Monoclinic Ta2InSe2S2 from first principles

This crystal was derived from Ta2InSe2S2 (Imm2; itself a constructed crystal) by rearranging the S and Se atoms into a pattern of space group Cc.

How was it computed?
r2SCAN: meta-GGA DFT (VASP), gave the structure
PBEsol: plane-wave DFT (GPAW), relaxed for itself
PET-OMat-S: machine-learned potential, relaxed for itself

Computing times, on virtual CPUs of a shared Intel Xeon server
Method | k-points | One run
r2SCAN (VASP) | 6×6×6 | not given
r2SCAN (GPAW) | 6×6×6 | 14 min on 8 CPUs
PBEsol (GPAW) | 6×6×6 | 4.4 min on 8 CPUs
PET-OMat-S | n/a | under 1 s on 1 CPU
One run is the wall time to compute the 14-atom cell from scratch, at fixed geometry with those k-points, plus any analysis of its bands, orbitals and charges, which differs between methods.

The formation energy's elemental references include the S8 molecule. The density of states is a broadened average over interpolated bands, and can be 20% or more from the value at the Fermi level itself.

Where are the atoms?
Monoclinic, Cc (No. 9), with a = 6.832 Å, b = 16.869 Å, c = 6.815 Å, β = 120.0°
S 4a (0.354, 0.3398, 0.175), 4a (0.355, 0.1630, 0.673)
Se 4a (0.353, 0.6499, 0.170), 4a (0.355, 0.1472, 0.175)
In 4a (0.057, 0.0312, 0.552)
Ta 4a (0.026, 0.2495, 0.004), 4a (0.016, 0.7491, 0.010)

What does the calculation predict?
Formation energy (eV/atom): r2SCAN gives −0.972, PBEsol gives −0.906, PET-OMat-S gives −0.860
Volume per atom (Å³): r2SCAN gives 24.28, PBEsol gives 22.77, PET-OMat-S gives 24.54
Bulk modulus (GPa): PET-OMat-S gives 27
Density of states within 0.4 eV of E_F (states/eV per atom): r2SCAN gives 0.38, PBEsol gives 0.42

It has no band gap in r2SCAN, and the states at the Fermi level are mainly Ta d.

What is known of its stability?
At 0 K, PET-OMat-S finds no imaginary vibration in a supercell of 56 atoms. In r2SCAN another ordering, of space group Imm2, lies 3 meV/atom lower.